Relaxed structures: P4/nmm BiOCl(001) on P63mc InN(10-10)

4 cells of BiOCl(001) on 3 of InN(10-10), with [110] along [0001]; the film is strained by +4.0% and −3.5% in the plane and +0.5% along its normal. The learned potential PET-MAD placed the film on the substrate, for up to three pairs of terminations. DFT then relaxed up to 6 Å on each side of the interface, with the rest of the substrate held and the rest of the film rigid, and the same atoms of each slab alone.

The interface (24 Bi, 24 Cl, 48 In, 48 N and 24 O atoms), relaxed in r2SCAN+rVV10:
168
Lattice="0 5.723 0 -10.6212 0 0 0 0 60.48" pbc="T T F"
N -8.852 3.538 7.708
N -5.312 3.538 7.708
N -1.771 3.538 7.708
In -8.853 5.551 7.997
In -5.313 5.551 7.997
In -1.772 5.551 7.997
In -7.081 2.881 8.639
In -3.54 2.881 8.639
In 0 2.881 8.639
N -7.083 0.724 8.723
N -3.542 0.724 8.723
N -0.002 0.724 8.723
N -7.081 3.559 10.756
N -3.541 3.559 10.756
N -0.001 3.559 10.756
In -7.082 5.714 10.824
In -3.542 5.714 10.824
In -0.001 5.714 10.824
N -8.852 0.715 11.784
N -5.312 0.715 11.784
N -1.772 0.715 11.784
In -8.851 2.888 11.773
In -5.311 2.888 11.773
In -1.771 2.888 11.773
In -8.851 0.011 13.829
In -5.311 0.011 13.829
In -1.77 0.011 13.829
N -8.851 3.566 13.829
N -5.311 3.566 13.829
N -1.77 3.566 13.829
N -7.081 0.705 14.851
N -3.54 0.705 14.851
N 0 0.705 14.851
In -7.081 2.872 14.851
In -3.54 2.872 14.851
In 0 2.872 14.851
In -7.081 0.011 16.895
In -3.54 0.011 16.895
In 0 0.011 16.895
N -7.081 3.566 16.895
N -3.54 3.566 16.895
N 0 3.566 16.895
N -8.851 0.705 17.917
N -5.311 0.705 17.917
N -1.77 0.705 17.917
In -8.851 2.872 17.917
In -5.311 2.872 17.917
In -1.77 2.872 17.917
In -8.851 0.011 19.961
In -5.311 0.011 19.961
In -1.77 0.011 19.961
N -8.851 3.566 19.961
N -5.311 3.566 19.961
N -1.77 3.566 19.961
N -7.081 0.705 20.983
N -3.54 0.705 20.983
N 0 0.705 20.983
In -7.081 2.872 20.983
In -3.54 2.872 20.983
In 0 2.872 20.983
In -7.081 0.011 23.027
In -3.54 0.011 23.027
In 0 0.011 23.027
N -7.081 3.566 23.027
N -3.54 3.566 23.027
N 0 3.566 23.027
N -8.851 0.705 24.049
N -5.311 0.705 24.049
N -1.77 0.705 24.049
In -8.851 2.872 24.049
In -5.311 2.872 24.049
In -1.77 2.872 24.049
In -8.85 0.031 26.107
In -5.284 0.028 26.107
In -1.796 0.028 26.107
N -8.85 3.582 26.088
N -5.282 3.58 26.094
N -1.798 3.58 26.093
In -7.063 2.864 27.043
In -0.015 2.864 27.041
N -7.061 0.711 27.08
N -0.018 0.711 27.078
In -3.539 2.865 27.13
N -3.54 0.702 27.18
N -7.052 3.608 29.11
N -0.026 3.608 29.108
In -7.045 0.038 29.183
In -0.033 0.038 29.181
N -3.539 3.594 29.237
In -3.54 0.041 29.317
In -8.85 2.755 29.811
N -8.85 0.731 29.972
In -5.334 2.734 30
In -1.743 2.734 29.998
N -5.338 0.686 30.241
N -1.739 0.687 30.236
Cl -6.144 3.475 32.664
Cl -0.901 3.474 32.663
Cl -3.523 0.633 32.901
Cl -8.832 0.583 32.96
Bi -6.153 0.624 34.117
Bi -0.891 0.625 34.119
Bi -8.833 3.489 34.2
Bi -3.522 3.489 34.201
O -10.176 2.068 35.402
O -7.489 2.069 35.401
O -4.857 2.066 35.404
O -2.188 2.066 35.404
O -10.175 4.885 35.402
O -7.491 4.885 35.402
O -4.858 4.905 35.406
O -2.186 4.905 35.406
Bi -8.832 0.622 36.616
Bi -3.523 0.624 36.647
Bi -6.183 3.482 36.677
Bi -0.861 3.482 36.678
Cl -6.177 0.618 37.989
Cl -0.867 0.618 37.989
Cl -8.833 3.479 37.989
Cl -3.522 3.479 37.989
Cl -8.834 0.62 40.182
Cl -3.524 0.62 40.182
Cl -6.179 3.481 40.182
Cl -0.868 3.481 40.182
Bi -6.182 0.62 41.524
Bi -0.872 0.62 41.524
Bi -8.838 3.481 41.524
Bi -3.527 3.481 41.524
O -10.165 2.049 42.779
O -7.509 2.049 42.78
O -4.854 2.049 42.779
O -2.198 2.049 42.78
O -10.164 4.91 42.78
O -7.51 4.911 42.779
O -4.853 4.91 42.78
O -2.199 4.911 42.779
Bi -8.832 0.621 44.034
Bi -3.522 0.621 44.034
Bi -6.177 3.482 44.034
Bi -0.866 3.482 44.034
Cl -6.177 0.618 45.375
Cl -0.867 0.618 45.375
Cl -8.833 3.479 45.375
Cl -3.522 3.479 45.375
Cl -8.834 0.62 47.568
Cl -3.524 0.62 47.568
Cl -6.179 3.481 47.568
Cl -0.868 3.481 47.568
Bi -6.184 0.629 48.917
Bi -0.874 0.629 48.917
Bi -8.84 3.49 48.917
Bi -3.529 3.49 48.917
O -10.166 2.056 50.161
O -7.51 2.055 50.162
O -4.855 2.056 50.161
O -2.199 2.055 50.162
O -10.165 4.917 50.162
O -7.51 4.917 50.161
O -4.855 4.917 50.162
O -2.2 4.917 50.161
Bi -8.836 0.624 51.411
Bi -3.526 0.624 51.411
Bi -6.181 3.486 51.411
Bi -0.87 3.486 51.411
Cl -6.18 0.625 52.79
Cl -0.87 0.625 52.79
Cl -8.836 3.487 52.79
Cl -3.525 3.487 52.79

The strained slab of P4/nmm BiOCl(001) alone (24 Bi, 24 Cl and 24 O atoms), relaxed in r2SCAN+rVV10:
72
Lattice="0 5.723 0 -10.6212 0 0 0 0 33.6" pbc="T T F"
Cl -8.83 0.63 6.791
Cl -3.52 0.63 6.787
Cl -6.176 3.491 6.788
Cl -0.864 3.491 6.789
Bi -6.175 0.633 8.168
Bi -0.866 0.633 8.167
Bi -8.831 3.495 8.168
Bi -3.52 3.495 8.167
O -10.161 2.062 9.416
O -7.505 2.063 9.419
O -4.848 2.063 9.417
O -2.194 2.063 9.418
O -10.161 4.925 9.418
O -7.505 4.924 9.416
O -4.849 4.924 9.418
O -2.194 4.924 9.417
Bi -8.834 0.637 10.662
Bi -3.523 0.637 10.662
Bi -6.178 3.499 10.662
Bi -0.868 3.499 10.663
Cl -6.174 0.626 12.012
Cl -0.863 0.626 12.012
Cl -8.829 3.488 12.012
Cl -3.518 3.488 12.012
Cl -8.831 0.628 14.205
Cl -3.52 0.628 14.205
Cl -6.175 3.489 14.205
Cl -0.865 3.489 14.205
Bi -6.179 0.628 15.547
Bi -0.868 0.628 15.547
Bi -8.834 3.49 15.547
Bi -3.523 3.49 15.547
O -10.161 2.057 16.802
O -7.505 2.057 16.803
O -4.851 2.057 16.802
O -2.194 2.057 16.803
O -10.16 4.919 16.803
O -7.506 4.919 16.802
O -4.85 4.919 16.803
O -2.195 4.919 16.802
Bi -8.829 0.629 18.057
Bi -3.518 0.629 18.057
Bi -6.173 3.49 18.057
Bi -0.863 3.49 18.057
Cl -6.174 0.626 19.398
Cl -0.863 0.626 19.398
Cl -8.829 3.488 19.398
Cl -3.518 3.488 19.398
Cl -8.831 0.628 21.591
Cl -3.52 0.628 21.591
Cl -6.175 3.489 21.591
Cl -0.865 3.489 21.591
Bi -6.181 0.637 22.939
Bi -0.87 0.637 22.939
Bi -8.836 3.499 22.939
Bi -3.526 3.499 22.939
O -10.162 2.064 24.184
O -7.506 2.064 24.184
O -4.851 2.064 24.184
O -2.196 2.064 24.184
O -10.162 4.925 24.184
O -7.507 4.926 24.184
O -4.851 4.925 24.184
O -2.196 4.926 24.184
Bi -8.833 0.632 25.433
Bi -3.522 0.632 25.433
Bi -6.177 3.494 25.433
Bi -0.867 3.494 25.433
Cl -6.177 0.634 26.813
Cl -0.866 0.634 26.813
Cl -8.832 3.495 26.813
Cl -3.521 3.495 26.813
